Relaxed point defects in KBiO3 (Pn-3)

Each is one defect in a periodic cell, named by the atoms that it adds and removes. Nearby atoms may have rearranged, and its site needn't be the most stable one. Unless it was free, the lattice is the bulk crystal's, which may come from another functional.

One O vacancy (Bi12K12O35, charge +2), loosely relaxed in r2SCAN:
59
Lattice="10.0379 0 0 0 10.0379 0 0 0 10.0379" pbc="T T T"
Bi 5.13 1.8 0.011
O 3.338 2.829 0.043
O 0.027 3.611 0
O 6.845 7.166 0.003
O 5.062 5.044 1.369
K 8.656 1.516 1.609
Bi 0.019 5.018 1.598
O 7.919 4.949 1.675
O 2.171 5.13 1.657
K 1.468 8.398 1.676
O 5.004 1.652 2.094
O 4.82 8.43 2.051
K 2.617 2.674 2.694
K 7.381 7.385 2.695
O 0.034 3.372 2.885
O 9.991 6.657 2.888
O 2.887 0.033 3.344
O 7.12 10.03 3.335
Bi 5.005 0.006 3.422
K 6.581 3.464 3.477
K 3.497 6.537 3.543
O 10.023 10.031 3.599
O 8.379 2.122 4.914
O 1.642 7.914 4.9
Bi 1.585 0 5.015
Bi 8.424 0 5.016
O 5.016 1.428 5.026
Bi 10.03 3.417 5.015
O 1.416 5.019 5.014
O 8.61 5.018 5.016
Bi 10.03 6.62 5.016
O 5.013 8.609 5.007
O 1.643 2.124 5.133
O 8.379 7.916 5.118
O 10.023 0.006 6.432
K 3.501 3.502 6.489
K 6.585 6.575 6.558
Bi 5.005 10.03 6.611
O 7.12 0.007 6.699
O 2.886 10.005 6.687
O 9.991 3.382 7.143
O 0.033 6.666 7.147
K 7.38 2.652 7.336
K 2.617 7.364 7.339
O 5.006 8.384 7.938
O 4.817 1.607 7.981
K 1.466 1.639 8.353
O 2.172 4.909 8.373
Bi 0.019 5.02 8.434
O 7.92 5.086 8.358
K 8.661 8.524 8.425
O 5.062 4.996 8.664
O 6.171 0 10.033
O 6.844 2.871 10.028
Bi 3.411 5.018 10.034
Bi 6.717 5.019 10.036
O 0.026 6.427 10.033
O 3.339 7.209 9.991
Bi 5.131 8.236 10.021

One O vacancy (Bi12K12O35, charge +1, atomic moments summing to 0.8 μB), loosely relaxed in r2SCAN:
59
Lattice="10.0379 0 0 0 10.0379 0 0 0 10.0379" pbc="T T T"
O 6.235 0.001 0.001
Bi 5.131 1.785 0.013
O 3.328 2.847 0.047
O 6.843 7.153 0.006
O 5.058 5.04 1.375
K 8.627 1.517 1.604
Bi 0.014 5.015 1.603
O 7.923 4.948 1.682
O 2.155 5.133 1.674
K 1.491 8.378 1.684
O 5.02 1.655 2.116
O 4.824 8.433 2.071
K 2.622 2.673 2.69
K 7.38 7.394 2.684
O 0.032 3.362 2.887
O 9.982 6.661 2.891
O 2.875 0.039 3.346
O 7.13 10.028 3.345
Bi 5.004 0.008 3.424
K 6.581 3.459 3.467
K 3.512 6.537 3.535
O 10.024 10.034 3.598
O 8.378 2.127 4.918
O 1.642 7.909 4.895
Bi 1.584 0 5.015
Bi 8.426 0 5.017
O 5.014 1.432 5.028
Bi 10.03 3.419 5.015
O 1.419 5.019 5.015
O 8.607 5.019 5.014
Bi 10.029 6.618 5.016
O 5.011 8.606 5.004
O 1.644 2.13 5.138
O 8.378 7.912 5.115
O 10.024 0.005 6.433
K 3.513 3.5 6.497
K 6.584 6.579 6.564
Bi 5.005 10.03 6.609
O 7.131 0.012 6.692
O 2.875 9.998 6.682
O 9.982 3.378 7.14
O 0.033 6.674 7.144
K 7.377 2.646 7.346
K 2.623 7.362 7.342
O 5.02 8.382 7.915
O 4.816 1.603 7.964
K 1.49 1.659 8.347
O 7.923 5.091 8.349
O 2.154 4.902 8.36
Bi 0.014 5.022 8.43
K 8.635 8.521 8.43
O 5.059 4.995 8.657
O 6.843 2.887 10.024
O 0.018 3.61 10.036
Bi 3.402 5.018 10.035
Bi 6.711 5.02 10.035
O 0.026 6.426 10.034
O 3.329 7.187 9.987
Bi 5.131 8.254 10.02
